Relaxed point defects in ZnLi4Ge2Te3S4 (C2)

Each is one defect in a periodic cell, named by the atoms that it adds and removes. Nearby atoms may have rearranged, and its site needn't be the most stable one. Unless it was free, the lattice is the bulk crystal's, which may come from another functional.

One S vacancy (Ge8Li16S15Te12Zn4, charge -1, atomic moments summing to 0.6 μB), loosely relaxed in r2SCAN+rVV10:
55
Lattice="1.1361 5.6606 -8.7793 1.1361 -5.6606 -8.7793 -13.1447 0 -0.2457" pbc="T T T"
Zn -10.858 -0.049 -17.725
Li -1.698 -0.302 -16.695
Ge -5.464 -0.174 -15.36
Te -7.56 -1.446 -14.779
Li -9.588 0.182 -14.025
Te -4.767 1.337 -13.314
Te 1.56 -1.572 -13.198
Li -0.278 0.522 -12.829
Li -6.801 3.038 -12.554
Li -6.877 -2.555 -12.491
Te -8.763 1.422 -11.814
Te -2.032 -1.352 -11.577
Ge -10.798 2.871 -11.37
Ge -4.227 -0.128 -11.179
Ge -10.893 -2.706 -11.103
S 0.597 1.449 -10.692
S -6 -1.416 -10.645
S -6.055 4.19 -10.649
S 0.507 -4.093 -10.273
Li -1.484 2.519 -9.956
Li -8.054 -0.308 -9.866
S -3.79 -4.413 -9.567
S -3.689 1.379 -9.597
S -10.257 4.178 -9.628
Li -1.651 -3.302 -9.547
S -10.185 -1.436 -9.324
Zn -11.578 0.32 -9.219
Zn -5.513 -2.965 -8.901
Zn -5.459 2.741 -8.877
S -0.707 4.189 -8.404
S -7.232 1.324 -8.268
S -7.215 -4.416 -8.21
Li -3.167 -0.236 -7.964
Li -9.357 2.584 -8.039
Li -9.332 -3.223 -7.798
S -11.413 1.513 -7.311
S -11.322 -4.356 -7.175
S -5.018 -1.442 -7.133
S -4.827 4.169 -7.093
Ge 0.343 -2.548 -6.949
Ge -0.098 2.855 -6.693
Ge -6.737 -0.077 -6.586
Te -1.977 -3.83 -6.506
Te -1.996 1.232 -6.106
Te -8.814 -1.315 -5.904
Li -3.934 -2.507 -5.34
Li -10.74 0.499 -5.255
Li -3.854 3.008 -5.183
Te -6.025 1.399 -4.502
Te 0.501 -1.387 -4.368
Li -1.329 0.582 -3.535
Te -3.283 -1.307 -3.075
Te -9.974 1.539 -2.899
Ge -5.449 -0.158 -2.447
Li -9.227 -0.314 -1.111

One Te vacancy (Ge8Li16S16Te11Zn4, charge -3, atomic moments summing to 0.6 μB), loosely relaxed in r2SCAN+rVV10:
55
Lattice="1.1361 5.6606 -8.7793 1.1361 -5.6606 -8.7793 -13.1447 0 -0.2457" pbc="T T T"
Li -1.688 -0.422 -16.472
Ge -5.47 0.05 -15.558
Te -7.467 -1.438 -14.927
Li -9.39 0.27 -14.326
Te -11.431 -1.373 -13.444
Te -4.863 1.372 -13.283
Li -6.58 -2.537 -12.629
Li -0.288 0.526 -12.538
Te -8.703 1.491 -12.06
Te -2.136 -1.246 -11.787
Ge -10.818 2.702 -11.37
Ge -10.81 -2.903 -11.332
Ge -4.21 0.083 -11.036
S 0.576 -4.207 -10.552
S -5.856 -1.479 -10.639
S -5.89 4.273 -10.572
S 0.582 1.368 -10.514
Li -7.982 -0.363 -10.179
Li -1.452 -2.98 -9.793
S -10.222 -1.471 -9.712
Li -1.449 2.54 -9.7
S -10.226 4.138 -9.738
S -3.568 1.358 -9.249
Zn -11.946 5.571 -9.055
S -3.385 -4.159 -8.87
Zn -5.413 2.773 -8.907
Zn -5.33 -2.885 -8.816
Zn 1.091 -0.169 -8.712
S -7.286 1.378 -8.683
S -7.204 -4.274 -8.549
Li -9.351 -3.131 -8.122
Li -9.373 2.539 -8.098
S -0.618 4.205 -8.065
S -0.657 -1.546 -8.021
Li -2.812 -0.354 -7.728
S -11.382 -4.251 -7.386
S -11.445 1.43 -7.283
S -4.937 -1.344 -7.14
S -4.881 4.215 -7.12
Ge -6.698 0.135 -6.879
Ge -0.333 -3.356 -6.558
Ge -0.058 2.731 -6.461
Te -8.713 -1.362 -6.238
Te -2.147 1.493 -5.798
Li -10.739 0.154 -5.42
Li -4.282 3.105 -5.139
Li -4.893 -1.718 -4.822
Te -6.024 1.101 -4.558
Te 0.445 -1.641 -4.456
Li -7.881 -2.291 -3.799
Li -1.329 0.224 -3.608
Te -9.88 1.488 -3.251
Te -3.27 -1.314 -2.726
Ge -5.294 0.271 -2.027
Li -9.125 -0.326 -1.277

Zn in place of one Li atom (Ge8Li15S16Te12Zn5, charge +1), loosely relaxed in r2SCAN+rVV10:
56
Lattice="1.1361 5.6606 -8.7793 1.1361 -5.6606 -8.7793 -13.1447 0 -0.2457" pbc="T T T"
Li -1.702 -0.32 -16.732
Ge -5.485 -0.01 -15.406
Te -7.584 -1.394 -14.868
Te -1.009 1.443 -14.77
Zn -9.502 0.218 -14.128
Te -4.842 1.416 -13.28
Te 1.628 -1.431 -13.165
Li -6.785 -2.484 -12.552
Li -6.825 3.208 -12.593
Li -0.362 0.408 -12.417
Te -8.759 1.444 -11.946
Te -2.166 -1.386 -11.651
Ge -10.775 -2.883 -11.258
Ge -10.868 2.749 -11.323
Ge -4.25 -0.064 -11.14
S -6.013 -1.372 -10.65
S -6.019 4.269 -10.663
S 0.618 -4.208 -10.496
S 0.562 1.415 -10.514
Li -8.041 -0.271 -9.914
Li -1.492 2.535 -9.764
Li -1.482 -3.168 -9.719
S -10.193 4.128 -9.693
S -10.212 -1.46 -9.631
S -3.7 -4.32 -9.538
S -3.684 1.369 -9.516
Zn -11.954 5.553 -9.057
Zn -11.992 -0.074 -8.998
Zn -5.443 -2.883 -8.915
Zn -5.448 2.786 -8.909
S -7.216 -4.301 -8.282
S -7.217 1.38 -8.293
S -0.598 4.193 -8.176
S -0.586 -1.516 -8.127
Li -9.409 2.51 -8.055
Li -9.36 -3.101 -8.03
Li -2.804 -0.303 -7.935
S -11.429 1.442 -7.264
S -11.387 -4.264 -7.234
S -4.872 -1.38 -7.177
S -4.912 4.281 -7.136
Ge -6.622 -0.057 -6.667
Ge -0.054 2.747 -6.561
Ge -0.049 -2.918 -6.473
Te -8.709 -1.345 -6.1
Te -2.146 1.481 -5.981
Li -10.603 0.362 -5.352
Li -3.999 -2.426 -5.26
Li -4.005 3.244 -5.226
Te -5.968 1.396 -4.543
Te 0.534 -1.425 -4.38
Li -1.438 0.421 -3.634
Te -9.846 1.482 -3.071
Te -3.292 -1.361 -2.925
Ge -5.399 -0.075 -2.401
Li -9.17 -0.279 -1.122

Ge in place of one Zn atom (Ge9Li16S16Te12Zn3, charge +1, atomic moments summing to 0.6 μB), loosely relaxed in r2SCAN+rVV10:
56
Lattice="1.1361 5.6606 -8.7793 1.1361 -5.6606 -8.7793 -13.1447 0 -0.2457" pbc="T T T"
Li -1.76 -0.269 -16.767
Ge -5.48 -0.067 -15.392
Te -7.594 -1.338 -14.848
Te -1.045 1.426 -14.81
Li -9.482 0.379 -14.071
Te -4.886 1.406 -13.28
Te 1.678 -1.465 -13.106
Li -6.834 -2.483 -12.57
Li -6.87 3.196 -12.559
Li -0.315 0.403 -12.467
Te -2.172 -1.365 -11.741
Te -8.751 1.497 -11.716
Ge -10.912 2.75 -11.32
Ge -10.709 -2.875 -11.208
Ge -4.277 -0.084 -11.181
S -6.025 -1.399 -10.65
S -6.003 4.266 -10.662
S 0.588 -4.323 -10.453
S 0.515 1.411 -10.512
Li -1.563 -3.166 -9.816
Li -8.036 -0.306 -9.822
Li -1.539 2.497 -9.816
S -3.699 -4.306 -9.562
S -3.698 1.348 -9.557
S -10.303 4.257 -9.602
S -10.21 -1.489 -9.531
Ge -11.983 5.598 -9.019
Zn -5.437 -2.879 -8.902
Zn -5.446 2.769 -8.91
Zn 1.126 -0.085 -8.793
S -0.688 -1.471 -8.31
S -7.189 1.348 -8.256
S -7.18 -4.299 -8.243
S -0.549 4.258 -8.206
Li -9.319 -3.162 -7.996
Li -2.849 -0.303 -7.994
Li -9.333 2.516 -7.983
S -11.472 -4.293 -7.364
S -11.392 1.421 -7.315
S -4.852 -1.395 -7.153
S -4.878 4.268 -7.162
Ge -0.168 -2.836 -6.612
Ge -6.604 -0.081 -6.631
Ge 0.048 2.755 -6.495
Te -8.718 -1.349 -6.073
Te -2.12 1.528 -6.114
Li -10.589 0.399 -5.354
Li -4.01 3.212 -5.265
Li -4.029 -2.478 -5.237
Te -12.552 -1.472 -4.686
Te -5.981 1.402 -4.532
Li -1.395 0.364 -3.761
Te -9.829 1.416 -3.019
Te -3.276 -1.349 -2.943
Ge -5.395 -0.071 -2.415
Li -9.109 -0.259 -1.044
